Relaxed crystal structures

TbCo12B6 (R-3m), relaxed in r2SCAN:
{"group": "R-3m", "cell": {"a": 9.343, "c": 7.357}, "sites": [["Tb", "3a", 0, 0, 0], ["Co", "18g", 0.3674, 0, 0.5], ["Co", "18h", 0.0907, 0.9093, 0.3671], ["B", "18h", 0.1492, 0.8508, 0.62]]}

MnCoB (Pmma), relaxed in r2SCAN:
{"group": "Pmma", "cell": {"a": 9.984, "b": 2.904, "c": 5.754}, "sites": [["Mn", "2e", 0.25, 0, 0.6522], ["Mn", "4i", 0.047, 0, 0.2706], ["Co", "2f", 0.25, 0.5, 0.3062], ["Co", "4j", 0.1226, 0.5, 0.9281], ["B", "2e", 0.25, 0, 0.0525], ["B", "4j", 0.0865, 0.5, 0.5545]]}

Fe3Co5B2 (P4/mbm), relaxed in r2SCAN:
{"group": "P4/mbm", "cell": {"a": 8.449, "c": 2.801}, "sites": [["Fe", "2a", 0, 0, 0], ["Fe", "4g", 0.1767, 0.6767, 0], ["Co", "2c", 0, 0.5, 0.5], ["Co", "8j", 0.0703, 0.2147, 0.5], ["B", "4g", 0.6234, 0.1234, 0]]}

MnCo2B3 (Pnma), relaxed in r2SCAN:
{"group": "Pnma", "cell": {"a": 5.434, "b": 8.828, "c": 3.951}, "sites": [["Mn", "4c", 0.1772, 0.25, 0.1214], ["Co", "8d", 0.1807, 0.5824, 0.1182], ["B", "4c", 0.0317, 0.25, 0.6235], ["B", "8d", 0.0332, 0.5821, 0.6176]]}

MnCo2B3 (P212121), relaxed in r2SCAN:
{"group": "P2_12_12_1", "cell": {"a": 5.358, "b": 8.914, "c": 3.963}, "sites": [["Mn", "4a", 0.1779, 0.9209, 0.3706], ["Co", "4a", 0.1797, 0.2469, 0.3661], ["Co", "4a", 0.1824, 0.5859, 0.3768], ["B", "4a", 0.0249, 0.9163, 0.8736], ["B", "4a", 0.0346, 0.2487, 0.8622], ["B", "4a", 0.0435, 0.5849, 0.8732]]}

MnCo2B3 (Cmcm), relaxed in r2SCAN:
{"group": "Cmcm", "cell": {"a": 2.959, "b": 7.316, "c": 8.792}, "sites": [["Mn", "4c", 0, 0.1447, 0.25], ["Co", "8f", 0, 0.1395, 0.582], ["B", "4c", 0, 0.4319, 0.25], ["B", "8f", 0, 0.4283, 0.5816]]}

MnCo2B3 (Pnma), relaxed in r2SCAN:
{"group": "Pnma", "cell": {"a": 5.344, "b": 2.994, "c": 11.886}, "sites": [["Mn", "4c", 0.1866, 0.25, 0.7095], ["Co", "4c", 0.1844, 0.25, 0.0386], ["Co", "4c", 0.1613, 0.25, 0.373], ["B", "4c", 0.0216, 0.25, 0.1998], ["B", "4c", 0.0342, 0.25, 0.5384], ["B", "4c", 0.0414, 0.25, 0.8798]]}

MnCoB (P-62m), relaxed in r2SCAN:
{"group": "P-62m", "cell": {"a": 5.788, "c": 2.891}, "sites": [["Co", "3f", 0.2523, 0, 0], ["Mn", "3g", 0.594, 0, 0.5], ["B", "1b", 0, 0, 0.5], ["B", "2c", "1/3", "2/3", 0]]}

Mn5Co7B6 (Pmm2), relaxed in r2SCAN:
{"group": "Pmm2", "cell": {"a": 9.945, "b": 2.893, "c": 5.763}, "sites": [["Co", "1a", 0, 0, 0.652], ["Mn", "1c", 0.5, 0, 0.3527], ["Mn", "2e", 0.2022, 0, 0.2761], ["Mn", "2e", 0.2963, 0, 0.7343], ["Co", "1b", 0, 0.5, 0.3125], ["Co", "1d", 0.5, 0.5, 0.6984], ["Co", "2f", 0.1255, 0.5, 0.9292], ["Co", "2f", 0.3714, 0.5, 0.0769], ["B", "1a", 0, 0, 0.0559], ["B", "1c", 0.5, 0, 0.9523], ["B", "2f", 0.1605, 0.5, 0.5621], ["B", "2f", 0.3349, 0.5, 0.451]]}

MnCoB (Pbam), relaxed in r2SCAN:
{"group": "Pbam", "cell": {"a": 5.772, "b": 19.998, "c": 2.897}, "sites": [["Mn", "4g", 0.6508, 0.1255, 0], ["Mn", "4g", 0.2711, 0.0234, 0], ["Mn", "4g", 0.2589, 0.2264, 0], ["Co", "4h", 0.3071, 0.1247, 0.5], ["Co", "4h", 0.9276, 0.0612, 0.5], ["Co", "4h", 0.9301, 0.1879, 0.5], ["B", "4g", 0.054, 0.1236, 0], ["B", "4h", 0.5548, 0.0433, 0.5], ["B", "4h", 0.5555, 0.2085, 0.5]]}

MnCoB (Cmcm), relaxed in r2SCAN:
{"group": "Cmcm", "cell": {"a": 2.944, "b": 13.221, "c": 2.922}, "sites": [["Mn", "4c", 0, 0.4112, 0.25], ["Co", "4c", 0, 0.2015, 0.25], ["B", "4c", 0, 0.0371, 0.25]]}
